Relaxed point defects in BeCN2 (Pnma)

Each is one defect in a periodic cell, named by the atoms that it adds and removes. Nearby atoms may have rearranged, and its site needn't be the most stable one. Unless it was free, the lattice is the bulk crystal's, which may come from another functional.

One Be vacancy (Be31C32N64, net moment 2 μB), relaxed in r2SCAN:
127
Lattice="8.639 -6.7048 0 8.639 6.7048 0 0 20.1143 10.4489" pbc="T T T"
N 4.572 -1.677 0.486
N 8.891 -1.699 0.485
N 13.211 -1.675 0.486
N 8.891 5.052 0.485
C 8.915 -5.029 0.682
Be 6.125 -1.693 0.663
Be 10.443 -1.69 0.663
N 1.688 1.676 0.724
C 4.595 1.676 0.7
C 8.929 1.676 0.716
C 13.275 1.676 0.698
N 14.681 1.676 0.742
Be 6.125 5.045 0.663
Be 10.443 5.042 0.663
N 6.007 1.676 0.762
N 10.342 1.676 0.763
N 8.211 8.381 1.824
N 3.835 1.676 1.856
C 6.76 1.676 1.916
N 8.174 1.676 1.866
C 11.104 1.676 1.911
N 12.515 1.676 1.851
C 6.832 8.381 1.895
C 11.055 8.381 1.869
Be 8.286 -1.723 1.959
Be 3.965 5.032 1.957
Be 12.604 5.025 1.957
Be 8.286 5.075 1.959
N 2.412 5.022 2.134
N 6.732 5.047 2.134
N 11.051 5.035 2.134
N 15.371 5.01 2.134
N 6.209 1.676 3.095
N 10.56 1.676 3.093
N 6.255 8.381 3.07
N 10.54 8.381 3.064
Be 9.005 1.676 3.267
C 1.867 5.025 3.316
C 6.19 5.039 3.316
C 10.506 5.032 3.316
C 14.829 5.018 3.316
Be 4.706 8.381 3.253
Be 13.294 8.381 3.267
N 4.78 5.031 3.372
N 9.1 5.028 3.373
N 13.419 5.026 3.372
N 9.1 11.734 3.373
N 6.941 5.037 4.471
C 8.351 5.036 4.526
N 11.259 5.031 4.472
Be 6.854 8.381 4.503
C 4.03 11.734 4.527
N 6.941 11.725 4.471
C 8.351 11.726 4.526
N 11.259 11.731 4.472
C 12.669 11.733 4.527
Be 2.538 8.381 4.556
Be 11.079 8.381 4.579
Be 15.471 8.381 4.554
N 4.096 8.381 4.729
N 12.654 8.381 4.728
N 8.386 15.086 4.727
N 8.364 8.381 4.886
N 8.893 5.038 5.711
N 4.573 11.735 5.71
N 8.893 11.724 5.711
N 13.212 11.731 5.71
C 4.633 8.381 5.911
C 13.227 8.381 5.906
Be 1.806 11.729 5.887
Be 6.126 11.731 5.886
Be 10.445 11.737 5.887
Be 14.765 11.736 5.886
C 8.932 15.086 5.907
N 6.055 8.381 5.976
C 8.965 8.381 6.023
N 10.344 8.381 6.016
N 5.998 15.086 5.954
N 10.346 15.086 5.961
N 8.181 8.381 7.146
N 3.863 15.086 7.079
C 6.761 15.086 7.112
N 8.175 15.086 7.057
C 11.098 15.086 7.115
N 12.513 15.086 7.064
Be 3.966 11.732 7.181
Be 8.285 11.735 7.181
Be 12.605 11.735 7.181
C 2.469 15.086 7.165
C 15.412 15.086 7.155
Be 8.285 18.437 7.181
N 6.732 11.731 7.358
N 11.052 11.731 7.358
N 6.732 18.44 7.358
N 11.052 18.441 7.358
N 1.922 15.086 8.341
N 6.227 15.086 8.295
N 10.553 15.086 8.295
N 14.855 15.086 8.328
C 6.19 11.735 8.541
C 10.508 11.735 8.541
Be 4.682 15.086 8.494
Be 8.995 15.086 8.471
Be 13.303 15.086 8.492
C 6.19 18.436 8.541
C 10.508 18.437 8.541
Be 9.011 21.791 8.541
N 9.1 11.734 8.596
N 4.78 18.438 8.596
N 9.1 18.438 8.596
N 13.419 18.438 8.596
N 2.62 18.441 9.696
N 6.939 18.43 9.696
N 11.259 18.435 9.696
N 15.578 18.447 9.696
Be 6.839 15.086 9.769
Be 11.149 15.086 9.77
C 4.029 18.438 9.752
C 8.349 18.426 9.753
C 12.668 18.438 9.752
Be 6.826 21.791 9.8
Be 11.171 21.791 9.809
C 8.349 25.155 9.753
N 8.386 15.086 9.931
N 4.061 21.791 9.965
N 8.381 21.791 9.985
N 12.721 21.791 9.966
